Relaxed structures: Fd-3m Y2Ti2O7(110) on Fd-3m Ge(110)

1 cell of Y2Ti2O7(110) on 3 of Ge(110), with [1-10] along [1-1-2]; the film is strained by −2.8% and −2.8% in the plane and +2.4% along its normal. The learned potential PET-MAD placed the film on the substrate, for up to three pairs of terminations. DFT then relaxed up to 6 Å on each side of the interface, with the rest of the substrate held and the rest of the film rigid, and the same atoms of each slab alone.

The interface (66 Ge, 6 H, 84 O, 24 Ti and 24 Y atoms), relaxed in r2SCAN+rVV10:
204
Lattice="4.0008 5.658 0 -8.0016 5.658 0 0 0 60.48" pbc="T T F"
H 0.011 1.942 7.511
H -6 5.136 7.507
H -1.999 5.136 7.507
H 2.002 5.136 7.507
H -3.99 7.6 7.511
H 0.011 7.6 7.511
Ge -3.997 2.852 8.753
Ge 0.004 2.852 8.753
Ge -1.997 4.229 8.753
Ge 2.004 4.229 8.753
Ge -3.997 8.509 8.753
Ge -1.997 9.887 8.753
Ge 0.004 1.418 10.724
Ge -5.998 5.659 10.724
Ge -1.997 5.659 10.724
Ge 2.004 5.659 10.724
Ge -3.997 7.076 10.724
Ge 0.004 7.076 10.724
Ge -3.999 2.829 12.727
Ge 0.002 2.829 12.727
Ge -5.999 4.246 12.726
Ge -1.998 4.246 12.726
Ge 2.003 4.246 12.726
Ge -3.999 8.487 12.727
Ge 0 1.415 14.727
Ge -6.001 5.658 14.727
Ge -2 5.658 14.727
Ge 2 5.658 14.727
Ge -4.001 7.072 14.727
Ge 0 7.072 14.727
Ge -4.001 2.829 16.728
Ge 0 2.829 16.728
Ge -6.001 4.244 16.728
Ge -2 4.244 16.728
Ge 2 4.244 16.728
Ge -4.001 8.487 16.728
Ge 0 1.415 18.728
Ge -6.001 5.658 18.728
Ge -2 5.658 18.728
Ge 2 5.658 18.728
Ge -4.001 7.072 18.728
Ge 0 7.072 18.728
Ge -4.001 2.829 20.728
Ge 0 2.829 20.728
Ge -6.001 4.244 20.728
Ge -2 4.244 20.728
Ge 2 4.244 20.728
Ge -4.001 8.487 20.728
Ge 0 1.415 22.729
Ge -6.001 5.658 22.729
Ge -2 5.658 22.729
Ge 2 5.658 22.729
Ge -4.001 7.072 22.729
Ge 0 7.072 22.729
Ge -0.007 2.829 24.743
Ge -2.027 4.21 24.676
Ge -0.007 8.459 24.706
Ge -5.981 4.256 24.753
Ge 2.007 4.252 24.765
Ge -3.992 8.497 24.763
Ge -2.032 5.602 26.643
Ge -0.048 6.993 26.645
Ge -5.959 5.776 26.702
Ge -0.042 1.364 26.761
Ge 1.949 5.573 26.836
Ge -3.939 7.138 26.821
Ge 0.077 3.184 28.349
Ge -5.893 4.243 28.597
Ge -2.06 4.184 28.626
Ge 0.018 8.257 28.682
Ge -4.033 8.685 28.819
Ge 1.947 4.532 29.186
O -5.658 4.862 30.41
O -3.521 7.849 30.472
Y -3.233 5.425 30.907
Ti -1.486 8.363 30.903
O -1.33 6.597 31.336
O -3.79 3.296 31.511
O -1.544 4.226 32.233
Y -6.453 5.546 32.525
O 1.303 2.186 32.603
O 1.158 6.569 32.611
O -4.44 10.51 32.647
O -4.298 6.153 32.688
Y -4.449 8.394 32.68
O -2.139 8.869 32.671
Ti -2.562 2.754 32.809
Ti -0.466 5.652 32.803
O -1.405 6.443 34.144
O -1.286 2.259 34.192
Ti 0.606 2.68 34.242
O -3.589 3.331 34.22
O 0.398 4.632 34.168
Y 2.546 5.588 34.368
Ti -1.525 8.451 34.556
Y -3.638 5.673 34.677
O -7.266 6.541 34.833
O -5.639 8.834 34.813
O -5.694 4.607 34.867
O -3.305 7.978 34.859
Y -2.393 2.743 36.325
O -0.11 3.208 36.349
Y -0.438 5.506 36.334
Ti -6.553 5.624 36.346
O 1.576 6.251 36.291
O -0.851 7.943 36.282
Ti -4.547 8.457 36.349
O -4.155 10.296 36.327
O -2.51 4.903 36.357
O -4.861 6.555 36.351
O -5.687 4.65 37.82
O -7.325 6.544 37.818
O -3.339 7.973 37.819
O -5.668 8.878 37.822
Ti 0.498 2.766 38.145
Y -3.507 5.598 38.144
Y 2.496 5.596 38.145
Ti -1.505 8.427 38.142
O -1.338 2.315 38.47
O -3.669 3.222 38.468
O 0.315 4.648 38.472
O -1.323 6.545 38.47
O 1.132 2.319 39.968
Ti -2.505 2.769 39.968
O -2.154 4.641 39.97
O 3.462 4.915 39.969
Y -6.506 5.595 39.969
Ti -0.505 5.598 39.967
O -4.471 6.28 39.969
O 1.142 6.556 39.967
Y -4.504 8.425 39.969
O -2.138 8.872 39.968
O -1.339 2.315 41.467
O -3.668 3.22 41.471
O 0.315 4.65 41.468
O -1.324 6.544 41.466
Ti 0.496 2.768 41.79
Y -3.506 5.596 41.793
Y 2.495 5.598 41.792
Ti -1.502 8.424 41.793
O -5.686 4.648 42.12
O -7.324 6.545 42.118
O -3.338 7.973 42.118
O -5.669 8.88 42.117
Y -2.504 2.767 43.617
O -0.138 3.214 43.616
O -2.539 4.915 43.617
Ti -6.507 5.598 43.615
Y -0.504 5.595 43.617
O 1.53 6.28 43.618
O -4.86 6.556 43.615
O -0.869 7.977 43.616
Ti -4.505 8.427 43.616
O -4.154 10.299 43.618
O -5.687 4.65 45.116
O -7.325 6.544 45.114
O -3.339 7.973 45.115
O -5.668 8.878 45.118
Ti 0.498 2.766 45.441
Y -3.507 5.598 45.44
Y 2.496 5.596 45.441
Ti -1.505 8.427 45.438
O -1.338 2.315 45.766
O -3.669 3.222 45.764
O 0.315 4.648 45.768
O -1.323 6.545 45.766
Ti -2.567 2.809 47.249
Ti -0.564 5.641 47.249
O 1.146 6.553 47.23
O -4.5 10.543 47.236
O 1.201 2.269 47.304
O -2.137 4.63 47.254
Y -6.422 5.477 47.293
O -4.413 6.238 47.319
Y -4.363 8.386 47.289
O -2.112 8.858 47.255
O -1.296 2.317 48.71
O 0.324 4.609 48.709
O -3.652 3.173 48.766
O -1.271 6.545 48.765
Y 2.377 5.681 48.887
Ti 0.487 2.775 48.952
Y -3.495 5.593 49.283
Ti -1.422 8.367 49.384
O -5.627 4.619 49.478
O -7.401 6.461 49.465
O -3.291 7.929 49.475
O -5.62 8.982 49.467
O -0.115 3.203 50.84
Ti -6.523 5.716 50.888
O 1.755 6.121 50.89
Ti -4.623 8.407 50.889
Y -2.444 2.724 50.95
O -2.428 4.835 50.96
Y -0.442 5.557 50.954
O -4.84 6.544 51.017
O -0.676 7.842 50.998
O -3.608 9.915 51.4
O -7.253 6.58 52.38
O -5.68 8.808 52.381
Ti 0.317 2.898 52.566
Y 2.709 5.453 52.639
O -1.389 2.202 52.942
O 0.401 4.736 52.945

The strained slab of Fd-3m Y2Ti2O7(110) alone (84 O, 24 Ti and 24 Y atoms), relaxed in r2SCAN+rVV10:
132
Lattice="4.0008 5.658 0 -8.0016 5.658 0 0 0 35.84" pbc="T T F"
O -5.601 4.712 6.78
O -3.387 7.841 6.782
Y -3.282 5.421 7.073
Ti -1.683 8.533 7.148
O -3.679 3.134 7.35
O -1.258 6.557 7.349
O -1.608 4.237 8.313
O 1.331 2.158 8.726
O 1.166 6.519 8.713
Ti -2.617 2.722 8.83
Y -6.439 5.532 8.762
Ti -0.516 5.692 8.83
O -4.246 6.101 8.827
Y -4.44 8.359 8.765
O -4.425 10.471 8.764
O -2.115 8.838 8.877
O -1.295 2.247 10.247
O -3.62 3.306 10.248
O 0.372 4.605 10.247
O -1.402 6.443 10.248
Ti 0.581 2.688 10.345
Y 2.513 5.567 10.443
Y -3.616 5.655 10.824
Ti -1.507 8.407 10.758
O -5.676 4.587 11.006
O -7.278 6.521 10.953
O -3.295 7.954 11.005
O -5.652 8.82 10.952
Y -2.36 2.705 12.427
Y -0.416 5.455 12.424
O 1.591 6.217 12.4
O -0.798 7.906 12.409
O -0.109 3.176 12.456
O -2.495 4.863 12.479
Ti -6.561 5.616 12.463
O -4.855 6.531 12.479
Ti -4.561 8.444 12.464
O -4.143 10.271 12.463
O -5.684 4.628 13.948
O -7.322 6.522 13.946
O -3.336 7.951 13.947
O -5.665 8.855 13.95
Ti 0.501 2.743 14.273
Y -3.504 5.576 14.271
Y 2.499 5.574 14.273
Ti -1.502 8.404 14.27
O -1.335 2.293 14.598
O -3.666 3.2 14.596
O 0.318 4.625 14.599
O -1.32 6.522 14.598
O 1.135 2.297 16.096
Ti -2.502 2.747 16.096
O -2.151 4.618 16.098
Y -6.503 5.573 16.097
Ti -0.502 5.575 16.095
O -4.468 6.257 16.097
O 1.145 6.534 16.095
Y -4.501 8.403 16.097
O -2.135 8.849 16.096
O -4.537 10.551 16.097
O -1.336 2.293 17.595
O -3.665 3.197 17.598
O 0.318 4.628 17.596
O -1.321 6.522 17.594
Ti 0.499 2.746 17.918
Y -3.503 5.574 17.921
Y 2.498 5.576 17.919
Ti -1.499 8.401 17.921
O -5.683 4.625 18.247
O -7.321 6.522 18.246
O -3.336 7.951 18.246
O -5.666 8.858 18.244
Y -2.501 2.745 19.745
O -0.135 3.191 19.744
O -2.536 4.893 19.745
Ti -6.503 5.575 19.743
Y -0.501 5.573 19.745
O 1.533 6.257 19.745
O -4.857 6.534 19.743
O -0.866 7.955 19.744
Ti -4.502 8.405 19.744
O -4.151 10.276 19.746
O -5.684 4.628 21.244
O -7.322 6.522 21.242
O -3.336 7.951 21.243
O -5.665 8.855 21.246
Ti 0.501 2.743 21.569
Y -3.504 5.576 21.567
Y 2.499 5.574 21.569
Ti -1.502 8.404 21.566
O -1.335 2.293 21.894
O -3.666 3.2 21.892
O 0.318 4.625 21.895
O -1.32 6.522 21.894
O 1.204 2.247 23.432
Ti -2.564 2.787 23.377
O -2.134 4.608 23.381
Y -6.419 5.454 23.421
Ti -0.561 5.619 23.377
O -4.41 6.216 23.447
O 1.149 6.53 23.358
Y -4.36 8.364 23.416
O -2.109 8.836 23.383
O -4.497 10.52 23.363
O -1.293 2.294 24.838
O 0.327 4.587 24.837
O -3.649 3.151 24.893
O -1.268 6.522 24.893
Y 2.38 5.658 25.015
Ti 0.49 2.752 25.079
Y -3.492 5.57 25.411
Ti -1.419 8.345 25.512
O -5.624 4.597 25.606
O -7.398 6.439 25.593
O -3.288 7.906 25.603
O -5.617 8.96 25.595
O -0.112 3.18 26.968
Ti -6.52 5.694 27.015
O 1.758 6.099 27.018
Ti -4.62 8.384 27.017
Y -2.441 2.702 27.078
O -2.425 4.813 27.088
Y -0.439 5.535 27.082
O -4.837 6.522 27.145
O -0.673 7.82 27.126
O -3.605 9.893 27.528
O -7.25 6.558 28.507
O -5.677 8.786 28.509
Ti 0.32 2.876 28.694
Y 2.712 5.431 28.767
O -1.386 2.18 29.07
O 0.404 4.714 29.073
